Relaxed surfaces of MgTiO3 (R-3)

Miller indices refer to the conventional cell with roughly a = 5.0 Å, c = 13.8 Å. A slab's termination, or an adsorbate's site, needn't be the most stable one. Unless it was free, the lattice is the bulk crystal's, which may come from another functional.

A (10-14) slab (8 Mg, 24 O and 8 Ti atoms), relaxed in r2SCAN+rVV10:
40
Lattice="5.0441 0 0 0 7.4282 0 0 0 25.3656" pbc="T T F"
O 1.015 6.147 7.418
O 1.889 3.486 8.097
O 3.33 7.189 8.062
Ti 2.355 5.25 8.396
Mg 2.428 1.487 8.524
Ti 4.948 6.718 8.711
Mg 0.103 3.148 8.974
O 4.174 4.892 9.03
O 0.595 1.098 9.09
O 1.521 5.779 9.922
O 3.507 2.222 10.041
O 4.328 6.954 10.785
O 0.838 3.156 10.857
Ti 5.033 1.202 11.075
Mg 5.035 5.007 11.139
Ti 2.528 2.775 11.538
Mg 2.516 6.463 11.558
O 1.671 0.868 11.807
O 3.216 4.471 11.869
O 4.051 1.799 12.561
O 0.993 5.63 12.805
O 1.828 2.957 13.497
O 3.373 6.56 13.559
Mg 2.528 0.965 13.808
Ti 2.516 4.653 13.827
Mg 0.009 2.422 14.227
Ti 0.012 6.226 14.29
O 4.206 4.272 14.509
O 0.716 0.474 14.581
O 1.537 5.207 15.325
O 3.523 1.65 15.444
O 0.87 2.536 16.335
O 4.449 6.33 16.276
Mg 4.941 4.28 16.392
Ti 0.096 0.71 16.654
Mg 2.616 5.941 16.842
Ti 2.69 2.178 16.97
O 1.714 0.24 17.304
O 3.155 3.942 17.269
O 4.029 1.281 17.948

A (0001) slab (6 Mg, 18 O and 6 Ti atoms), relaxed in r2SCAN+rVV10:
30
Lattice="5.0441 0 0 -2.5221 4.3683 0 0 0 27.9405" pbc="T T F"
Mg 0 0 7.959
O 1.863 0.047 8.246
O 4.072 1.59 8.246
O 1.631 2.732 8.246
Ti 0 2.912 9.077
Ti 2.522 1.456 9.566
O 0.848 1.591 10.444
O -1.568 2.838 10.444
O 0.72 4.307 10.444
Mg 0 0 11.4
Mg 0 2.912 11.945
O 1.542 0.083 12.863
O 4.201 1.294 12.863
O 1.823 2.992 12.863
Ti 2.522 1.456 13.643
Ti 0 0 14.297
O 3.365 0.162 15.078
O 0.98 1.373 15.078
O 3.221 2.833 15.078
Mg 0 2.912 15.996
Mg 2.522 1.456 16.541
O -0.72 1.517 17.496
O 1.568 2.986 17.496
O -0.848 4.233 17.496
Ti 0 0 18.374
Ti 0 2.912 18.864
O 0.659 1.41 19.695
O -1.631 3.093 19.695
O 0.972 4.235 19.695
Mg 2.522 1.456 19.982

A (20-25) slab (12 Mg, 36 O and 12 Ti atoms), relaxed in r2SCAN+rVV10:
60
Lattice="5.0441 0 0 -2.5221 11.7484 0 0 0 25.6491" pbc="T T F"
O -0.847 9.298 7.426
O 0.953 0.212 7.45
Ti -0.237 10.775 8.137
Mg 2.517 8.634 8.158
O 3.318 0.981 8.29
O 1.574 10.241 8.719
Ti 4.903 0.327 8.834
O 1.195 7.217 9
Mg 2.417 2.426 9.207
O 1.899 4.424 9.159
O 0.586 1.95 9.691
O -1.067 10.884 9.775
Ti 2.442 5.999 9.873
O -1.632 7.991 9.867
Mg 0.12 3.882 9.989
O -0.802 5.587 10.333
Ti 0.016 7.468 10.455
Mg 2.497 9.787 10.702
O 4.289 0.029 10.931
O 3.494 2.828 10.861
O 0.699 9.019 11.255
O 1.545 6.224 11.419
Mg -0.042 11.097 11.49
Ti -0.019 1.559 11.604
O 0.85 3.53 11.843
O 1.667 1.076 12.237
O -1.526 9.934 12.45
Ti 2.526 2.989 12.461
Mg -0.018 5.226 12.482
O -0.705 7.179 12.477
O 4.049 1.815 13.199
O 3.227 4.569 13.172
Mg 2.54 6.522 13.167
Ti -0.004 8.76 13.188
O 0.855 10.673 13.412
O 1.672 8.219 13.806
Ti 2.541 10.189 14.045
Mg 2.564 0.651 14.159
O 0.977 5.524 14.23
O 1.823 2.73 14.394
O -1.767 11.719 14.718
O -0.972 8.92 14.788
Mg 0.025 1.962 14.947
Ti 2.506 4.28 15.194
O 3.324 6.162 15.316
Mg 2.402 7.866 15.66
O 4.154 3.757 15.782
Ti 0.081 5.75 15.776
O 3.589 0.864 15.874
O 1.936 9.798 15.958
Mg 0.105 9.322 16.442
O 0.623 7.325 16.49
O 1.327 4.532 16.649
Ti -2.381 11.421 16.816
O 0.948 1.507 16.93
O -0.796 10.767 17.359
Ti 2.759 0.973 17.512
Mg 0.005 3.114 17.491
O 3.369 2.45 18.223
O 1.569 11.536 18.199

A (01-15) slab (10 Mg, 30 O and 10 Ti atoms), relaxed in r2SCAN+rVV10:
50
Lattice="5.0441 0 0 2.5221 8.6175 0 0 0 26.0047" pbc="T T F"
O 7.255 8.376 7.266
O 5.874 3.05 7.567
Mg 5.143 4.821 7.851
Ti 4.973 1.491 7.985
O 4.2 6.526 8.227
O 3.361 2.015 8.492
O 6.677 5.628 8.747
Ti 2.606 7.302 8.685
Mg 2.436 3.738 8.987
O 0.733 0.584 9.382
O 4.329 4.371 9.666
O 6.062 7.908 10.009
Mg 2.552 1.063 10.062
Ti 5.047 6.367 10.105
O 1.641 2.963 10.626
O 3.407 6.922 10.697
Ti 5.011 3.561 11.201
Mg 5.061 0.163 11.289
O 4.058 1.959 11.279
O 5.742 5.462 11.601
O 1.84 0.715 12.028
Mg 2.524 6.014 12.326
O 3.497 4.233 12.435
Ti 2.501 2.646 12.497
O 6.727 7.881 12.904
O 5.883 3.227 13.101
Ti 5.065 8.462 13.507
O 4.069 6.875 13.57
Mg 5.042 5.094 13.679
O 3.204 1.775 13.977
O 1.825 5.646 14.404
O 0.986 0.531 14.726
Mg 5.027 2.328 14.715
Ti 2.555 7.547 14.804
O 4.16 4.186 15.307
O 5.925 8.145 15.379
Mg 2.492 1.428 15.942
Ti 2.519 4.741 15.899
O 1.505 3.2 15.996
O 3.237 6.737 16.339
O 4.311 1.906 16.622
Mg 5.13 7.37 17.018
Ti 4.96 3.806 17.32
O 5.933 5.48 17.257
O 1.683 0.476 17.513
O 3.366 4.582 17.777
Ti 5.115 0.999 18.019
Mg 2.423 6.287 18.153
O 6.737 8.058 18.438
O 5.355 2.732 18.739

A (10-14) slab (12 Mg, 36 O and 12 Ti atoms), relaxed in r2SCAN+rVV10 with the first 22 atoms held:
60
Lattice="5.0441 0 0 0 7.4282 0 0 0 30.7879" pbc="T T F"
O 4.062 1.816 12.593
O 0.983 5.613 12.772
O 1.828 2.965 13.503
O 3.368 6.554 13.518
Mg 2.522 0.959 13.818
Ti 2.522 4.662 13.832
Ti 0 6.192 14.245
Mg 0 2.467 14.259
O 0.694 0.461 14.574
O 4.198 4.299 14.559
O 1.54 5.241 15.304
O 3.505 1.609 15.483
O 0.846 2.551 16.229
O 4.351 6.39 16.214
Ti 0 0.659 16.543
Mg 0 4.384 16.529
Ti 2.522 2.189 16.956
Mg 2.522 5.892 16.97
O 1.676 0.296 17.27
O 3.216 3.886 17.285
O 4.062 1.238 18.016
O 0.983 5.035 18.195
O 1.023 6.148 7.417
O 1.901 3.487 8.1
O 3.338 7.19 8.065
Ti 2.365 5.252 8.394
Mg 2.438 1.487 8.536
Ti 4.961 6.727 8.712
Mg 0.112 3.143 8.973
O 4.185 4.892 9.035
O 0.603 1.101 9.093
O 1.527 5.782 9.916
O 3.514 2.22 10.057
O 4.332 6.963 10.784
O 0.842 3.155 10.858
Ti 5.03 1.211 11.097
Mg 5.028 5.004 11.111
Mg 2.516 6.464 11.55
Ti 2.528 2.778 11.552
O 1.674 0.87 11.816
O 3.222 4.469 11.871
O 1.822 2.382 18.917
O 3.37 5.98 18.972
Mg 2.528 0.387 19.238
Ti 2.517 4.073 19.236
Mg 0.016 1.846 19.677
Ti 0.014 5.64 19.691
O 4.202 3.695 19.93
O 0.712 7.315 20.003
O 1.53 4.63 20.731
O 3.517 1.068 20.872
O 4.441 5.75 21.695
O 0.86 1.958 21.753
Mg 4.932 3.707 21.814
Ti 0.083 0.124 22.075
Mg 2.606 5.363 22.252
Ti 2.68 1.598 22.394
O 3.143 3.364 22.688
O 1.706 7.089 22.723
O 4.021 0.703 23.371
